Relaxed point defects in Ti7Sn3O20 (Cmmm)

Each is one defect in a periodic cell, named by the atoms that it adds and removes. Nearby atoms may have rearranged, and its site needn't be the most stable one. Unless it was free, the lattice is the bulk crystal's, which may come from another functional.

Mn in place of one Ti atom (MnO80Sn12Ti27, charge +1, atomic moments summing to 2.1 μB), loosely relaxed in r2SCAN:
120
Lattice="6.5727 -6.5723 0 -6.5727 -6.5723 0 0 0 -15.1533" pbc="T T T"
O -0.007 -11.856 -13.754
O -0.007 -1.29 -13.754
Ti 0 -9.873 -13.688
O 3.287 -8.551 -13.711
O -3.286 -8.541 -13.715
O 0.002 -7.891 -13.719
Ti -3.361 -6.572 -13.675
Ti 3.266 -6.572 -13.688
O 0.002 -5.255 -13.719
O -3.286 -4.605 -13.715
O 3.286 -4.594 -13.711
Ti 0 -3.273 -13.688
O 1.236 -9.879 -12.155
O 2.061 -6.573 -12.163
O 1.235 -3.267 -12.155
O -1.237 -9.868 -12.15
O -4.524 -6.573 -12.147
O -2.045 -6.573 -12.149
Sn 0.013 -6.573 -12.133
O 4.531 -6.573 -12.14
Sn -3.287 -3.289 -12.127
O -1.237 -3.278 -12.15
Sn 3.285 -3.284 -12.127
Sn 0.001 -0.001 -12.147
O 0.004 -11.828 -10.563
Ti 0 -9.862 -10.644
O -3.285 -8.538 -10.552
O 3.278 -8.541 -10.553
O 0.007 -7.894 -10.558
Ti -3.223 -6.573 -10.643
Ti 3.338 -6.573 -10.645
O 0.007 -5.252 -10.558
O -3.285 -4.608 -10.552
O 3.279 -4.605 -10.553
Ti 0 -3.284 -10.644
O 0.004 -1.317 -10.562
O -1.318 -9.862 -9.165
O 1.315 -9.863 -9.16
O -4.6 -6.573 -9.155
O -1.964 -6.573 -9.166
O 1.973 -6.573 -9.154
O 4.603 -6.573 -9.17
O -1.318 -3.284 -9.165
O 1.315 -3.283 -9.16
Ti 3.283 -9.859 -9.09
Ti -6.526 -6.573 -9.096
Ti 0.046 -6.573 -9.091
Ti 3.283 -3.287 -9.09
O -0.002 -11.911 -7.577
Sn -0.005 -9.861 -7.578
O -3.282 -8.622 -7.578
O 3.288 -8.623 -7.578
O 0 -7.81 -7.578
Sn -3.273 -6.573 -7.578
Sn 3.303 -6.573 -7.578
O 0 -5.336 -7.578
O -3.282 -4.524 -7.578
O 3.287 -4.523 -7.578
Sn -0.005 -3.285 -7.578
O -0.002 -1.235 -7.577
Ti 3.283 -9.858 -6.066
Ti -6.526 -6.573 -6.059
Ti 0.046 -6.573 -6.065
Ti 3.283 -3.288 -6.066
O -1.318 -9.861 -5.991
O 1.315 -9.863 -5.995
O -4.6 -6.573 -6.001
O -1.964 -6.573 -5.99
O 1.973 -6.573 -6.002
O 4.603 -6.573 -5.985
O -1.318 -3.284 -5.991
O 1.315 -3.283 -5.995
O 0.005 -11.828 -4.592
O -3.284 -8.538 -4.604
O 3.28 -8.541 -4.602
O 0.009 -7.894 -4.597
O 0.009 -5.252 -4.598
O -3.284 -4.608 -4.603
O 3.279 -4.605 -4.602
O 0.005 -1.317 -4.592
Ti -0.003 -9.862 -4.511
Ti -3.225 -6.573 -4.513
Ti 3.336 -6.573 -4.511
Ti -0.003 -3.283 -4.511
O -1.237 -9.868 -3.005
O 1.236 -9.879 -3.001
O -4.524 -6.573 -3.007
O -2.045 -6.573 -3.008
Sn 0.012 -6.573 -3.022
O 2.06 -6.573 -2.992
O 4.531 -6.573 -3.016
Sn -3.287 -3.29 -3.029
O -1.237 -3.278 -3.005
O 1.235 -3.267 -3.001
Sn 3.285 -3.284 -3.029
Sn 0 -0.001 -3.008
Ti 0.002 -9.873 -1.467
Ti -3.36 -6.572 -1.48
Ti 3.268 -6.572 -1.467
Ti 0.002 -3.272 -1.467
O -0.01 -11.856 -1.401
O 3.286 -8.551 -1.445
O -3.287 -8.541 -1.441
O 0.001 -7.891 -1.437
O 0.001 -5.255 -1.437
O -3.287 -4.605 -1.441
O 3.286 -4.595 -1.445
O -0.01 -1.29 -1.401
O -1.283 -9.857 -0.001
O 1.282 -9.862 -0.001
O -4.61 -6.573 -0.002
O -2.022 -6.573 -0.001
Ti -0.11 -6.573 -0.001
O 2.04 -6.573 -0.002
O 4.622 -6.573 -0.001
Mn 6.516 -6.573 -0.001
Ti -3.281 -3.28 -0.001
O -1.283 -3.289 -0.001
O 1.282 -3.284 -0.001
Ti 3.291 -3.29 -0.001

Mn in place of one Ti atom (MnO80Sn12Ti27, charge -1, atomic moments summing to 3.9 μB), loosely relaxed in r2SCAN:
120
Lattice="6.5727 -6.5723 0 -6.5727 -6.5723 0 0 0 -15.1533" pbc="T T T"
O 0.001 -11.836 -13.725
Ti 0 -9.888 -13.686
O -3.273 -8.551 -13.708
O 3.276 -8.551 -13.708
O 0.002 -7.895 -13.71
Ti -3.29 -6.572 -13.7
Ti 3.292 -6.572 -13.702
O 0.002 -5.251 -13.71
O -3.274 -4.595 -13.708
O 3.276 -4.595 -13.708
Ti 0 -3.256 -13.687
O 0.001 -1.309 -13.725
O -1.237 -9.869 -12.143
O 1.24 -9.869 -12.143
O -4.515 -6.573 -12.14
O -2.037 -6.573 -12.128
Sn 0.001 -6.573 -12.129
O 2.04 -6.573 -12.128
O 4.518 -6.573 -12.14
Sn -3.285 -3.287 -12.121
O -1.237 -3.277 -12.144
O 1.24 -3.277 -12.144
Sn 3.288 -3.287 -12.121
Sn 0.002 0 -12.149
Ti 3.28 -6.573 -10.651
O 0.002 -11.83 -10.562
Ti 0.002 -9.862 -10.642
O 0.002 -7.896 -10.55
Ti -3.276 -6.573 -10.649
O 0.002 -5.25 -10.551
Ti 0.002 -3.284 -10.643
O 0.002 -1.316 -10.562
O -3.281 -8.541 -10.549
O 3.284 -8.541 -10.549
O -3.281 -4.605 -10.549
O 3.284 -4.605 -10.549
O -1.315 -9.864 -9.159
O 1.317 -9.864 -9.159
O -4.602 -6.573 -9.158
O -1.967 -6.573 -9.154
O 1.969 -6.573 -9.153
O 4.605 -6.573 -9.158
O -1.315 -3.282 -9.159
O 1.317 -3.282 -9.159
Ti 0.003 -6.573 -9.091
Ti -3.285 -3.287 -9.089
Ti 3.288 -3.287 -9.089
Ti 0.001 -0.001 -9.096
O 0.001 -11.91 -7.578
Sn 0.001 -9.861 -7.578
O -3.282 -8.625 -7.578
O 3.285 -8.625 -7.578
O 0.001 -7.811 -7.578
Sn -3.289 -6.573 -7.578
Sn 3.293 -6.573 -7.578
O 0.001 -5.335 -7.578
O -3.282 -4.521 -7.578
O 3.285 -4.521 -7.578
Sn 0.001 -3.284 -7.578
O 0.001 -1.236 -7.578
Ti -6.568 -6.573 -6.059
Ti 0.004 -6.573 -6.065
Ti -3.286 -3.287 -6.066
Ti 3.287 -3.287 -6.066
O -1.315 -9.864 -5.996
O 1.318 -9.864 -5.997
O -4.603 -6.573 -5.998
O -1.967 -6.573 -6.001
O 1.969 -6.573 -6.002
O 4.605 -6.573 -5.997
O -1.315 -3.282 -5.996
O 1.317 -3.282 -5.997
O 0.002 -11.829 -4.594
O -3.282 -8.541 -4.606
O 3.284 -8.541 -4.606
O 0.002 -7.896 -4.605
O 0.002 -5.25 -4.605
O -3.281 -4.605 -4.606
O 3.284 -4.605 -4.606
O 0.002 -1.316 -4.593
Ti 0 -9.862 -4.513
Ti -3.272 -6.573 -4.503
Ti 3.282 -6.573 -4.506
Ti 0 -3.284 -4.513
O -1.238 -9.869 -3.013
O 1.24 -9.869 -3.012
Sn -6.571 -6.573 -3.006
O -4.514 -6.573 -3.014
O -2.036 -6.573 -3.027
Sn 0.003 -6.573 -3.026
O 2.041 -6.573 -3.027
O 4.518 -6.573 -3.015
Sn -3.285 -3.287 -3.034
O -1.238 -3.277 -3.012
O 1.24 -3.277 -3.012
Sn 3.287 -3.287 -3.034
Ti 0.002 -9.889 -1.469
Ti -3.293 -6.572 -1.452
Ti 3.292 -6.572 -1.454
Ti 0.002 -3.256 -1.469
O 0.001 -11.837 -1.43
O -3.273 -8.551 -1.448
O 3.276 -8.551 -1.448
O 0.002 -7.896 -1.446
O 0.002 -5.251 -1.446
O -3.273 -4.595 -1.447
O 3.276 -4.595 -1.448
O 0.001 -1.309 -1.43
Ti -3.285 -9.858 -0.001
O -1.282 -9.863 -0.001
O 1.285 -9.863 -0.001
O -4.481 -6.573 -0.001
O -1.978 -6.573 0
Ti -0.001 -6.572 -0.002
O 1.981 -6.573 -0.001
O 4.483 -6.573 -0.001
Ti -3.285 -3.286 -0.001
O -1.282 -3.283 -0.001
O 1.285 -3.282 -0.001
Mn 0 0 -0.001

Mn in place of one Ti atom (MnO80Sn12Ti27, charge +2, atomic moments summing to 1.2 μB), loosely relaxed in r2SCAN:
120
Lattice="6.5727 -6.5723 0 -6.5727 -6.5723 0 0 0 -15.1533" pbc="T T T"
O -4.576 -6.58 -15.151
O -2.011 -6.569 -15.151
O 1.997 -6.569 -15.151
O 4.562 -6.58 -15.152
Ti -3.245 -3.301 -15.151
Ti -3.227 -9.874 -15.148
O -1.289 -9.863 -15.146
O 1.279 -9.863 -15.144
Ti 6.554 -6.565 -15.148
Ti -0.018 -6.547 -15.144
O -1.289 -3.29 -15.147
O 1.275 -3.29 -15.15
O -0.007 -11.831 -13.721
Ti 0.023 -9.853 -13.652
O -3.286 -8.549 -13.706
O 3.271 -8.548 -13.706
O -0.006 -7.896 -13.724
Ti -3.303 -6.583 -13.682
Ti 3.27 -6.582 -13.682
O -0.005 -5.267 -13.7
O -3.301 -4.601 -13.705
O 3.286 -4.601 -13.705
Ti 0.024 -3.275 -13.681
O -0.006 -1.313 -13.701
Sn -0.008 -13.119 -12.117
Sn -3.273 -9.86 -12.114
O -1.219 -9.863 -12.112
O 1.211 -9.863 -12.111
Sn 3.268 -9.86 -12.115
O -4.532 -6.565 -12.146
O -2.055 -6.586 -12.145
Sn -0.008 -6.612 -12.12
O 2.04 -6.587 -12.147
O 4.517 -6.566 -12.144
O -1.247 -3.29 -12.14
O 1.238 -3.289 -12.14
Ti -0.021 -3.329 -10.662
O -0.004 -11.768 -10.553
Mn -0.016 -9.875 -10.623
O -0.004 -7.956 -10.55
Ti -3.288 -6.576 -10.648
Ti 3.282 -6.574 -10.648
O -0.004 -5.279 -10.555
O -3.301 -8.538 -10.546
O 3.284 -8.538 -10.546
O -3.286 -4.613 -10.548
O 3.269 -4.613 -10.548
O -0.004 -1.301 -10.549
O -1.301 -9.865 -9.205
O 1.285 -9.865 -9.198
O -4.611 -6.572 -9.161
O -1.969 -6.579 -9.165
O 1.959 -6.578 -9.161
O 4.602 -6.572 -9.165
O -1.327 -3.292 -9.167
O 1.311 -3.291 -9.163
Ti 3.272 -9.864 -9.095
Ti -0.002 -6.608 -9.066
Ti 3.266 -3.291 -9.095
Ti -0.002 -0.046 -9.074
O -0.007 -11.912 -7.567
Sn -0.012 -9.865 -7.599
O -3.278 -8.626 -7.585
O 3.267 -8.626 -7.585
O -0.007 -7.817 -7.571
Sn -3.288 -6.576 -7.582
Sn 3.283 -6.576 -7.582
O -0.008 -5.345 -7.587
O -3.303 -4.525 -7.583
O 3.294 -4.525 -7.583
Sn -0.012 -3.292 -7.584
O -0.008 -1.239 -7.587
Ti -0.004 -13.102 -6.06
Ti 3.251 -9.86 -6.071
Ti -0.004 -6.551 -6.057
Ti 3.263 -3.288 -6.07
O -1.32 -9.863 -6.001
O 1.305 -9.863 -6.006
O -4.608 -6.58 -5.997
O -1.974 -6.572 -5.995
O 1.965 -6.571 -5.997
O 4.599 -6.579 -5.995
O -1.324 -3.29 -5.998
O 1.311 -3.291 -6.004
O -0.005 -11.831 -4.603
O -3.29 -8.542 -4.606
O 3.275 -8.542 -4.606
O -0.006 -7.895 -4.601
O -0.005 -5.259 -4.604
O -3.298 -4.609 -4.606
O 3.283 -4.609 -4.605
O -0.006 -1.326 -4.598
Ti -0.034 -9.838 -4.524
Ti -3.292 -6.574 -4.522
Ti 3.282 -6.574 -4.522
Ti -0.036 -3.262 -4.522
O -1.241 -9.862 -3.008
O 1.232 -9.862 -3.007
Sn 3.28 -9.862 -3.03
O -4.531 -6.577 -3.008
O -2.055 -6.575 -3.006
Sn -0.007 -6.574 -3.024
O 2.042 -6.575 -3.008
O 4.517 -6.577 -3.006
Sn 6.566 -6.575 -3.025
O -1.244 -3.291 -3.009
O 1.234 -3.291 -3.007
Sn 3.283 -3.29 -3.029
Ti 0.031 -9.848 -1.475
Ti -3.297 -6.584 -1.484
Ti 3.274 -6.582 -1.484
Ti 0.031 -3.279 -1.482
O -0.005 -11.834 -1.437
O -3.29 -8.546 -1.438
O 3.28 -8.546 -1.438
O -0.005 -7.891 -1.437
O -0.006 -5.259 -1.439
O -3.293 -4.604 -1.439
O 3.282 -4.604 -1.439
O -0.005 -1.321 -1.438

Mn in place of one Ti atom (MnO160Sn24Ti55, atomic moments summing to 2.9 μB), loosely relaxed in r2SCAN:
240
Lattice="0 -13.1446 0 -13.1454 0 0 0 0 -15.1533" pbc="T T T"
O -0.006 -11.857 -13.757
O -0.005 -1.286 -13.757
O -6.58 -11.832 -13.716
O -9.866 -11.171 -13.714
O -3.291 -11.169 -13.713
Ti -6.579 -9.856 -13.681
Ti -0.005 -9.874 -13.691
O -9.864 -8.545 -13.711
O -3.292 -8.545 -13.71
O -6.578 -7.884 -13.711
O -0.004 -7.89 -13.714
Ti -9.864 -6.571 -13.682
Ti -3.291 -6.571 -13.682
O -6.578 -5.259 -13.711
O -0.004 -5.253 -13.714
O -9.864 -4.598 -13.712
O -3.292 -4.598 -13.711
Ti -6.579 -3.287 -13.681
Ti -0.005 -3.27 -13.691
O -9.866 -1.971 -13.714
O -3.291 -1.974 -13.713
O -6.581 -1.311 -13.716
Ti -9.9 0.001 -13.683
Ti -3.28 0.001 -13.683
O -11.914 -9.875 -12.153
O -1.238 -9.873 -12.153
O -11.914 -3.269 -12.154
O -1.238 -3.27 -12.153
O -8.635 0.001 -12.155
O -4.527 0.001 -12.154
Sn -9.863 -9.858 -12.125
O -7.815 -9.859 -12.147
O -5.341 -9.858 -12.148
Sn -3.289 -9.86 -12.122
O -11.1 -6.571 -12.147
O -8.626 -6.571 -12.146
Sn -6.577 -6.571 -12.121
O -4.528 -6.571 -12.146
O -2.054 -6.572 -12.148
Sn -0.005 -6.571 -12.127
Sn -9.863 -3.286 -12.125
O -7.815 -3.284 -12.147
O -5.341 -3.284 -12.148
Sn -3.289 -3.283 -12.122
O -11.099 0.001 -12.147
Sn -6.578 0.001 -12.126
O -2.047 0.001 -12.146
Sn -0.003 0.001 -12.146
O -6.578 -11.825 -10.554
O -0.003 -11.829 -10.563
O -9.863 -11.177 -10.553
O -3.294 -11.178 -10.551
Ti -6.577 -9.858 -10.634
Ti -0.005 -9.863 -10.637
O -9.868 -8.539 -10.553
O -3.289 -8.538 -10.553
O -6.578 -7.892 -10.551
O -0.003 -7.894 -10.556
Ti -9.863 -6.572 -10.635
Ti -3.29 -6.572 -10.635
O -6.578 -5.251 -10.551
O -0.003 -5.249 -10.556
O -9.868 -4.604 -10.553
O -3.289 -4.605 -10.553
Ti -6.577 -3.285 -10.634
Ti -0.005 -3.28 -10.637
O -9.863 -1.966 -10.553
O -3.294 -1.965 -10.551
O -6.578 -1.317 -10.554
O -0.003 -1.315 -10.563
Ti -9.853 0.001 -10.634
Ti -3.287 0.001 -10.639
O -11.834 -9.862 -9.161
O -7.896 -9.858 -9.159
O -5.261 -9.858 -9.159
O -1.321 -9.861 -9.161
O -11.181 -6.572 -9.16
O -8.547 -6.572 -9.159
O -4.608 -6.572 -9.159
O -1.972 -6.572 -9.159
O -11.834 -3.282 -9.161
O -7.896 -3.285 -9.159
O -5.261 -3.286 -9.159
O -1.321 -3.282 -9.161
O -11.181 0.001 -9.161
O -8.547 0.001 -9.159
O -4.608 0.001 -9.16
O -1.973 0.001 -9.161
Ti -9.865 -9.858 -9.085
Ti -3.291 -9.858 -9.086
Ti -6.577 -6.572 -9.085
Ti -0.004 -6.572 -9.088
Ti -9.865 -3.285 -9.085
Ti -3.291 -3.285 -9.086
Ti -6.574 0.001 -9.085
Ti -0.003 0.001 -9.092
O -6.578 -11.907 -7.577
O -0.004 -11.908 -7.577
O -9.865 -11.095 -7.577
O -3.291 -11.095 -7.577
Sn -6.578 -9.858 -7.577
Sn -0.007 -9.86 -7.577
O -9.866 -8.62 -7.577
O -3.29 -8.62 -7.577
O -6.578 -7.809 -7.577
O -0.004 -7.809 -7.577
Sn -9.864 -6.572 -7.577
Sn -3.29 -6.572 -7.577
O -6.578 -5.334 -7.577
O -0.004 -5.334 -7.577
O -9.866 -4.523 -7.577
O -3.29 -4.523 -7.577
Sn -6.578 -3.286 -7.577
Sn -0.007 -3.284 -7.577
O -9.865 -2.048 -7.577
O -3.291 -2.048 -7.577
O -6.578 -1.237 -7.577
O -0.004 -1.235 -7.577
Sn -9.867 0.001 -7.577
Sn -3.286 0.001 -7.577
Ti -9.865 -9.858 -6.068
Ti -3.291 -9.858 -6.067
Ti -6.577 -6.572 -6.068
Ti -0.004 -6.572 -6.066
Ti -9.865 -3.285 -6.068
Ti -3.291 -3.285 -6.067
Ti -6.574 0.001 -6.068
Ti -0.003 0.001 -6.061
O -11.834 -9.862 -5.993
O -7.896 -9.858 -5.994
O -5.261 -9.858 -5.994
O -1.321 -9.861 -5.992
O -11.181 -6.572 -5.994
O -8.547 -6.572 -5.994
O -4.608 -6.572 -5.994
O -1.972 -6.572 -5.994
O -11.834 -3.282 -5.993
O -7.896 -3.285 -5.994
O -5.261 -3.286 -5.994
O -1.321 -3.282 -5.992
O -11.181 0.001 -5.993
O -8.547 0.001 -5.994
O -4.608 0.001 -5.994
O -1.973 0.001 -5.992
O -6.578 -11.825 -4.599
O -0.003 -11.828 -4.59
O -9.863 -11.177 -4.601
O -3.294 -11.178 -4.602
O -9.868 -8.539 -4.6
O -3.289 -8.538 -4.6
O -6.578 -7.892 -4.602
O -0.003 -7.894 -4.597
O -6.578 -5.251 -4.602
O -0.003 -5.249 -4.597
O -9.867 -4.604 -4.6
O -3.289 -4.605 -4.6
O -9.863 -1.966 -4.601
O -3.294 -1.965 -4.602
O -6.578 -1.317 -4.599
O -0.003 -1.315 -4.59
Ti -6.577 -9.858 -4.519
Ti -0.006 -9.863 -4.516
Ti -9.863 -6.572 -4.518
Ti -3.29 -6.572 -4.519
Ti -6.577 -3.285 -4.519
Ti -0.006 -3.28 -4.516
Ti -9.854 0.001 -4.519
Ti -3.288 0.001 -4.515
O -11.914 -9.875 -3
Sn -9.863 -9.858 -3.029
O -7.815 -9.859 -3.007
O -5.341 -9.858 -3.006
Sn -3.289 -9.86 -3.031
O -1.238 -9.873 -3
O -11.1 -6.571 -3.006
O -8.626 -6.572 -3.007
Sn -6.577 -6.571 -3.032
O -4.528 -6.571 -3.007
O -2.054 -6.572 -3.006
Sn -0.005 -6.572 -3.027
O -11.913 -3.269 -3
Sn -9.863 -3.286 -3.029
O -7.815 -3.284 -3.007
O -5.341 -3.285 -3.006
Sn -3.289 -3.283 -3.031
O -1.238 -3.271 -3
O -11.099 0.001 -3.006
O -8.635 0.001 -2.998
Sn -6.578 0.001 -3.027
O -4.527 0.001 -3
O -2.047 0.001 -3.008
Sn -0.003 0.001 -3.007
Ti -6.579 -9.856 -1.472
Ti -0.004 -9.874 -1.463
Ti -9.864 -6.571 -1.472
Ti -3.291 -6.571 -1.471
Ti -6.579 -3.287 -1.472
Ti -0.004 -3.27 -1.463
Ti -9.9 0.001 -1.471
Ti -3.28 0.001 -1.471
O -0.006 -11.857 -1.396
O -6.58 -11.832 -1.438
O -9.866 -11.171 -1.44
O -3.291 -11.169 -1.44
O -9.864 -8.545 -1.442
O -3.292 -8.545 -1.443
O -6.578 -7.884 -1.442
O -0.004 -7.89 -1.44
O -6.578 -5.259 -1.442
O -0.004 -5.253 -1.44
O -9.864 -4.598 -1.442
O -3.292 -4.598 -1.443
O -9.866 -1.972 -1.44
O -3.29 -1.974 -1.44
O -6.58 -1.311 -1.438
O -0.005 -1.286 -1.396
O -11.867 -9.859 0
Ti -9.862 -9.858 0
O -7.861 -9.857 0
O -5.298 -9.856 0
Ti -3.294 -9.858 0
O -1.288 -9.856 0
O -11.145 -6.571 0
O -8.581 -6.571 0
Ti -6.578 -6.571 0
O -4.575 -6.571 0
O -2.011 -6.571 0
Ti -0.006 -6.572 0
O -11.867 -3.284 0
Ti -9.862 -3.284 0
O -7.861 -3.286 0
O -5.298 -3.286 0
Ti -3.294 -3.284 0
O -1.288 -3.287 0
O -11.196 0.001 0
O -8.605 0.001 0
Ti -6.604 0.001 0
O -4.551 0.001 0
O -1.953 0.001 0
Mn -0.019 0.001 0

C in place of one O atom (CO79Sn12Ti28, charge -2), loosely relaxed in r2SCAN:
120
Lattice="6.5727 -6.5723 0 -6.5727 -6.5723 0 0 0 -15.1533" pbc="T T T"
O -0.001 -11.83 -13.72
Ti 0.002 -9.854 -13.676
O -3.296 -8.549 -13.714
O 3.295 -8.549 -13.714
O -0.001 -7.882 -13.716
Ti -3.282 -6.576 -13.675
Ti 3.283 -6.576 -13.676
O -0.001 -5.262 -13.726
O -3.291 -4.604 -13.723
O 3.289 -4.604 -13.723
Ti 0.001 -3.287 -13.674
O -0.001 -1.311 -13.711
O -1.243 -9.85 -12.173
O 1.242 -9.849 -12.175
O -4.521 -6.558 -12.158
O -2.045 -6.575 -12.169
O 2.044 -6.575 -12.169
O 4.52 -6.558 -12.158
O -1.244 -3.323 -12.171
O 1.242 -3.322 -12.172
Sn -0.001 -13.129 -12.118
Sn -0.001 -6.559 -12.126
Sn -3.288 -3.3 -12.131
Sn 3.286 -3.3 -12.131
O 0 -11.8 -10.583
Ti -0.004 -9.869 -10.629
O -3.305 -8.545 -10.582
O 3.306 -8.545 -10.582
O 0 -7.877 -10.57
Ti -3.301 -6.576 -10.625
Ti 3.298 -6.577 -10.626
O -3.285 -4.61 -10.558
O 3.285 -4.609 -10.557
Ti -0.006 -3.231 -10.635
O 0 -1.372 -10.648
O 0 -5.263 -10.548
O -1.339 -9.781 -9.223
O 1.342 -9.78 -9.221
O -4.565 -6.614 -9.193
O -1.968 -6.577 -9.154
O 1.969 -6.578 -9.155
O 4.565 -6.613 -9.193
O -1.319 -3.295 -9.165
O 1.32 -3.295 -9.164
Ti -3.282 -9.847 -9.098
Ti 3.275 -9.847 -9.096
Ti -0.001 -6.567 -9.112
Ti -0.001 -13.098 -9.006
C 0.001 -11.881 -7.575
Sn -0.001 -9.84 -7.577
O -3.292 -8.623 -7.578
O 3.292 -8.623 -7.578
O 0 -7.821 -7.577
Sn -3.296 -6.565 -7.578
Sn 3.296 -6.565 -7.578
O 0.001 -5.342 -7.578
O -3.32 -4.517 -7.578
O 3.318 -4.516 -7.577
Sn -0.001 -3.302 -7.578
O -0.001 -1.281 -7.579
Ti -0.003 -13.106 -6.151
Ti -3.278 -9.848 -6.058
Ti 3.278 -9.848 -6.057
O -4.564 -6.616 -5.961
O -1.968 -6.577 -6.001
Ti -0.004 -6.572 -6.042
O 1.97 -6.578 -5.998
O 4.564 -6.614 -5.962
O -1.319 -3.294 -5.99
O 1.318 -3.293 -5.99
O -1.342 -9.78 -5.932
O 1.34 -9.779 -5.932
O 0 -11.8 -4.569
O -3.305 -8.544 -4.572
O 3.305 -8.546 -4.573
O -0.001 -7.875 -4.585
O 0 -5.262 -4.606
O -3.286 -4.61 -4.597
O 3.285 -4.609 -4.597
Ti 0 -9.875 -4.524
Ti -3.305 -6.578 -4.529
Ti 3.294 -6.577 -4.527
Ti 0 -3.235 -4.519
O 0.001 -1.372 -4.506
Sn -0.002 -13.131 -3.034
O -1.242 -9.849 -2.98
O 1.242 -9.849 -2.981
O -4.521 -6.558 -2.997
O -2.045 -6.575 -2.984
Sn 0 -6.558 -3.028
O 2.043 -6.575 -2.987
O 4.52 -6.558 -2.994
Sn -3.287 -3.3 -3.023
O -1.243 -3.323 -2.983
O 1.242 -3.322 -2.983
Sn 3.287 -3.301 -3.023
Ti -0.001 -9.854 -1.478
Ti -3.279 -6.576 -1.48
Ti 3.287 -6.576 -1.477
Ti 0 -3.287 -1.48
O 0 -11.83 -1.434
O -3.296 -8.548 -1.441
O 3.294 -8.549 -1.441
O 0 -7.882 -1.439
O 0 -5.262 -1.428
O -3.291 -4.604 -1.431
O 3.288 -4.603 -1.431
O 0 -1.312 -1.442
Ti -3.286 -9.856 0
O -1.288 -9.85 -0.001
O 1.286 -9.851 0
O -4.572 -6.578 0
O -2.005 -6.579 -0.001
Ti 0.002 -6.578 -0.001
O 2.004 -6.579 0
O 4.569 -6.578 -0.001
Ti -3.283 -3.283 -0.001
O -1.286 -3.288 -0.001
O 1.284 -3.288 0
Ti 0.006 -0.007 0

C in place of one O atom (CO79Sn12Ti28), loosely relaxed in r2SCAN:
120
Lattice="6.5727 -6.5723 0 -6.5727 -6.5723 0 0 0 -15.1533" pbc="T T T"
Ti 0.012 -6.568 -15.15
Ti 3.291 -3.29 -15.148
Ti -3.367 -6.566 -13.777
O 0.007 -11.835 -13.719
Ti -0.008 -9.859 -13.689
O -3.3 -8.534 -13.713
O 3.289 -8.535 -13.714
O 0.02 -7.886 -13.725
Ti 3.352 -6.568 -13.711
O 0.007 -5.266 -13.723
O -3.278 -4.592 -13.715
O 3.295 -4.597 -13.707
Ti -0.009 -3.277 -13.696
O 0.021 -1.31 -13.714
O 1.235 -9.865 -12.158
O -1.252 -9.844 -12.174
O -1.993 -6.573 -12.216
O 2.065 -6.57 -12.159
O 4.536 -6.574 -12.153
O -4.48 -6.533 -12.157
O -1.241 -3.287 -12.156
O 1.241 -3.336 -12.163
Sn -3.296 -9.833 -12.119
Sn 3.281 -9.849 -12.124
Sn -6.533 -6.574 -12.128
Sn 0.054 -6.578 -12.145
Ti -3.093 -6.545 -10.803
Ti 3.254 -6.561 -10.69
Ti 0.012 -3.376 -10.656
O -0.064 -11.849 -10.576
Ti -0.013 -9.98 -10.647
O 3.322 -8.516 -10.569
O -0.074 -7.881 -10.577
O -0.052 -5.278 -10.568
O -3.284 -4.63 -10.558
O 3.281 -4.596 -10.562
O 0.113 -1.345 -10.611
O -3.349 -8.475 -10.544
O 1.361 -9.781 -9.27
O -1.332 -9.847 -9.186
O 1.907 -6.583 -9.187
O -1.31 -3.255 -9.184
O 1.308 -3.317 -9.162
Ti -3.28 -9.852 -9.082
Ti 3.289 -9.841 -9.082
Ti -0.017 -6.717 -9.091
O -2.097 -6.579 -9.15
O 4.489 -6.556 -9.126
Ti -0.261 -0.277 -9.062
O -5.048 -6.013 -8.554
C 0.508 -12.075 -7.742
Sn 0.067 -9.961 -7.608
O -3.329 -8.592 -7.588
O 3.266 -8.596 -7.581
O -0.01 -7.88 -7.594
Sn 3.171 -6.547 -7.567
O -0.046 -5.401 -7.586
O 3.262 -4.504 -7.59
Sn -0.002 -3.374 -7.575
Sn -3.287 -6.529 -7.518
O -3.218 -4.466 -7.548
O -0.106 -1.354 -7.536
Ti -0.04 -13.091 -6.087
Ti -3.272 -9.825 -6.058
O -1.299 -9.911 -6.028
Ti 3.325 -9.814 -6.045
O -1.967 -6.584 -5.976
Ti -0.027 -6.562 -6.034
O 1.939 -6.583 -5.967
O 4.572 -6.505 -6.043
O -1.304 -3.314 -5.972
O 1.328 -3.321 -5.996
O 1.354 -9.798 -5.925
O -4.579 -6.635 -5.914
O -0.008 -11.827 -4.587
O -3.258 -8.556 -4.591
O 3.342 -8.51 -4.585
O -0.033 -7.906 -4.585
O 0 -5.275 -4.606
O -3.279 -4.6 -4.591
O 3.292 -4.601 -4.598
O 0.029 -1.351 -4.569
Ti 0.015 -9.848 -4.546
Ti -3.345 -6.55 -4.515
Ti 3.331 -6.541 -4.521
Ti 0.024 -3.245 -4.514
Sn -3.274 -9.865 -3.017
O -1.232 -9.862 -2.986
O 1.249 -9.852 -3.002
O -4.518 -6.573 -2.992
O -2.034 -6.577 -2.986
Sn 0.006 -6.574 -3.03
O 2.052 -6.572 -3.01
O 4.525 -6.558 -3.007
Sn -3.274 -3.277 -3.025
O -1.228 -3.3 -3
O 1.252 -3.307 -2.991
Sn 0.003 -0.002 -3.031
Ti 0 -9.852 -1.5
Ti -3.217 -6.575 -1.516
Ti 3.241 -6.576 -1.496
Ti 0.004 -3.292 -1.477
O 0.005 -11.835 -1.439
O -3.287 -8.543 -1.435
O 3.296 -8.535 -1.441
O 0.012 -7.885 -1.442
O 0.006 -5.266 -1.442
O -3.281 -4.598 -1.44
O 3.291 -4.606 -1.432
O -0.001 -1.315 -1.443
O -1.282 -9.855 -0.001
O 1.291 -9.861 -0.002
Ti 3.263 -9.862 0.001
O -4.578 -6.565 -0.019
O -2.005 -6.572 -0.005
O 2.016 -6.568 -0.005
O 4.58 -6.572 -0.003
Ti 6.552 -6.568 -0.02
O -1.277 -3.286 0.002
O 1.285 -3.289 -0.002
